Relaxed surfaces of MgHf3Ag2Se8 (R-3m)

Miller indices refer to the conventional cell with roughly a = 7.9 Å, c = 19.4 Å. A slab's termination, or an adsorbate's site, needn't be the most stable one. Unless it was free, the lattice is the bulk crystal's, which may come from another functional.

A (0001) slab (8 Ag, 12 Hf, 4 Mg and 32 Se atoms), relaxed in r2SCAN:
56
Lattice="7.8793 0 0 0 13.6474 0 0 0 28.024" pbc="T T F"
Mg 0 13.604 8.218
Se 3.94 4.809 9.046
Se 0 4.554 9.145
Se 2.131 7.954 9.084
Se 5.748 7.954 9.084
Se 1.936 1.09 9.239
Se 5.944 1.09 9.239
Se 3.94 11.426 9.23
Se 0 11.373 9.293
Ag 3.94 2.614 10.387
Ag 0 8.695 10.383
Hf 2.004 5.787 10.512
Hf 5.875 5.787 10.512
Hf 3.94 9.07 10.582
Hf 0 2.396 10.734
Hf 2.008 12.459 10.799
Hf 5.871 12.459 10.799
Se 3.94 6.834 12.133
Se 0 0.04 12.198
Se 1.823 3.56 12.237
Se 6.056 3.56 12.237
Se 0 6.595 12.25
Se 2.128 10.301 12.288
Se 5.752 10.301 12.288
Se 3.94 13.504 12.311
Ag 3.94 2.335 13.223
Ag 0 9.038 13.257
Mg 0 4.569 14.011
Mg 3.94 11.353 14.013
Ag 3.94 6.884 14.767
Ag 0 13.587 14.801
Se 0 2.418 15.713
Se 1.812 5.62 15.736
Se 6.067 5.62 15.736
Se 3.94 2.235 15.826
Se 3.94 9.327 15.774
Se 2.117 12.362 15.787
Se 5.763 12.362 15.787
Se 0 9.088 15.891
Hf 1.931 3.463 17.225
Hf 5.948 3.463 17.225
Hf 3.94 13.526 17.29
Hf 0 6.852 17.442
Hf 1.935 10.135 17.512
Hf 5.944 10.135 17.512
Ag 3.94 7.227 17.641
Ag 0 13.308 17.637
Se 3.94 4.549 18.731
Se 2.004 1.185 18.785
Se 5.875 1.185 18.785
Se 0 4.496 18.794
Se 1.809 7.968 18.94
Se 6.071 7.968 18.94
Se 3.94 11.367 18.879
Se 0 11.113 18.978
Mg 3.94 2.318 19.806

A (0001) slab (4 Ag, 6 Hf, 2 Mg and 16 Se atoms), relaxed in r2SCAN with the first 11 atoms held:
28
Lattice="7.8793 0 0 -3.9397 6.8237 0 0 0 27.1301" pbc="T T F"
Se 0 0 12.253
Se -1.82 3.498 12.272
Se 1.82 3.498 12.272
Se 0 6.651 12.272
Ag 3.94 2.275 13.118
Mg 0 4.549 14.012
Ag 0 0 14.906
Se 3.94 2.275 15.771
Se 0 2.447 15.752
Se -1.82 5.6 15.752
Se 1.82 5.6 15.752
Mg 0 0 8.048
Ag 3.94 2.275 8.584
Se 1.855 1.071 9.211
Se 6.025 1.071 9.211
Se 0 4.549 9.213
Se 3.94 4.682 9.211
Hf 0 2.346 10.809
Hf -1.908 5.651 10.809
Hf 1.908 5.651 10.809
Hf 3.94 0.029 17.388
Hf 1.995 3.397 17.388
Hf 5.884 3.397 17.388
Ag 0 0 17.87
Se 2.115 1.221 18.822
Se 5.764 1.221 18.822
Se 3.94 4.381 18.822
Se 0 4.549 18.793

A (01-12) slab (4 Ag, 6 Hf, 2 Mg and 16 Se atoms), relaxed in r2SCAN with the first 14 atoms held:
28
Lattice="7.8793 0 0 0 7.9436 0 0 0 24.8209" pbc="T T F"
Ag 0 2 10.205
Se 3.94 4.258 11.572
Hf 1.97 6.054 11.65
Hf 5.909 6.054 11.65
Se 3.94 7.932 11.574
Se 0 4.175 11.725
Se 0 7.849 11.727
Ag 3.94 2.163 13.094
Se 1.82 6.043 14.312
Se 6.059 6.043 14.312
Mg 0 0.128 14.447
Hf 0 4.1 14.447
Se 1.82 2.156 14.582
Se 6.059 2.156 14.582
Se 2.123 1.891 8.521
Se 5.756 1.891 8.521
Ag 0 7.611 8.62
Hf 3.94 0.162 9.024
Mg 3.94 3.787 8.999
Se 2.152 6.025 8.961
Se 5.727 6.025 8.961
Ag 3.94 5.933 16.045
Hf 2.008 2.182 17.1
Hf 5.872 2.182 17.1
Se 0 4.101 17.089
Se 3.94 0.412 17.28
Se 0 0.577 17.665
Se 3.94 3.886 17.756

A (01-15) slab (8 Ag, 12 Hf, 4 Mg and 32 Se atoms), relaxed in r2SCAN with the first 27 atoms held:
56
Lattice="7.8793 0 0 3.9397 13.1052 0 0 0 29.7535" pbc="T T F"
Se 3.94 3.623 11.979
Se 7.879 3.483 12.081
Se 5.76 10.222 12.233
Se 9.999 10.222 12.233
Hf 3.94 12.037 12.941
Se 1.82 0.747 13.648
Se 6.059 0.747 13.648
Se 3.94 7.486 13.8
Se 7.879 7.346 13.902
Ag 3.94 4.942 14.281
Mg 7.879 2.524 14.636
Hf 5.909 9.076 14.636
Hf 9.849 9.076 14.636
Ag 3.94 0.106 14.99
Se 3.94 10.807 15.37
Se 7.879 10.667 15.472
Se 1.82 4.301 15.624
Se 6.059 4.301 15.624
Hf 7.879 6.116 16.331
Se 6.059 7.931 17.039
Se 9.7 7.931 17.039
Se 7.879 1.564 17.19
Se 3.94 1.424 17.293
Ag 3.94 12.125 17.672
Hf 1.97 3.155 18.027
Hf 5.909 3.155 18.027
Mg 7.879 9.707 18.027
Mg 3.94 1.87 8.321
Se 1.987 3.277 8.793
Se 5.892 3.277 8.793
Ag 7.879 5.214 9.066
Hf 3.94 4.972 9.834
Se 2.148 6.799 9.989
Se 5.731 6.799 9.989
Se 3.94 0.361 10.277
Se 7.879 0.172 10.435
Hf 1.875 1.866 11.285
Hf 6.004 1.866 11.285
Mg 3.94 8.288 11.357
Ag 7.879 11.2 11.371
Ag 7.879 6.234 11.593
Ag 3.94 7.251 18.495
Se 7.879 4.934 18.704
Se 3.94 4.691 18.77
Se 6.157 11.573 18.802
Se 9.601 11.573 18.802
Hf 3.94 0.435 19.865
Se 1.982 1.996 20.394
Se 5.897 1.996 20.394
Se 3.94 8.794 20.567
Ag 7.879 0.274 20.757
Se 7.879 8.774 20.804
Hf 5.884 10.49 21.074
Hf 9.875 10.49 21.074
Se 7.879 12.111 22.079
Se 3.94 11.569 22.561

A (11-23) slab (8 Ag, 12 Hf, 4 Mg and 32 Se atoms), relaxed in r2SCAN with the first 22 atoms held:
56
Lattice="7.9436 0 0 3.9078 13.076 0 0 0 28.485" pbc="T T F"
Se 6.043 0.748 12.43
Se 4.258 7.126 12.418
Se 7.932 7.125 12.42
Se 2.156 0.633 12.674
Ag 9.944 11.272 12.868
Hf 4.1 2.336 13.331
Mg 8.072 2.336 13.331
Hf 6.054 8.874 13.331
Ag 2.163 6.475 13.794
Se 6.043 4.039 13.988
Se 2.156 3.923 14.232
Se 4.175 10.622 14.242
Se 7.849 10.621 14.243
Hf 6.054 12.435 15.016
Se 0.351 1.172 15.789
Se 4.024 1.171 15.791
Se 6.043 7.87 15.801
Se 10.1 7.755 16.045
Ag 6.036 5.318 16.239
Hf 2.146 2.92 16.702
Hf 4.1 9.458 16.702
Mg 8.072 9.458 16.702
Se 8.048 9.816 7.619
Se 2.153 6.95 8.802
Se 11.372 13.056 8.794
Hf 9.282 11.518 8.955
Se 3.871 0.467 9.156
Se 6.138 6.49 9.193
Hf 8.043 8.213 9.722
Mg 4.134 8.131 10.037
Hf 5.983 1.696 10.123
Ag 1.98 4.801 10.063
Ag 5.568 12.448 10.334
Se 7.828 3.458 10.741
Se 9.985 9.881 10.744
Se 4.165 3.558 10.895
Se 6.044 9.887 10.853
Hf 6.104 5.368 11.586
Ag 6.225 0.778 17.311
Se 5.979 11.221 17.395
Se 8.232 4.812 17.467
Se 10.128 11.171 17.481
Se 3.917 4.714 17.582
Hf 2.165 6.482 18.469
Se 1.893 1.928 19.189
Se 4.152 8.245 19.161
Se 8.288 8.405 19.279
Se 6.085 1.925 19.57
Hf 10.27 9.985 19.714
Ag 3.907 12.953 19.696
Hf 7.918 3.751 19.82
Mg 4.115 3.64 19.987
Ag 6.391 6.918 20.106
Se 2.011 5.246 20.749
Se 6.105 4.803 21.355
Se 10.987 11.364 21.55
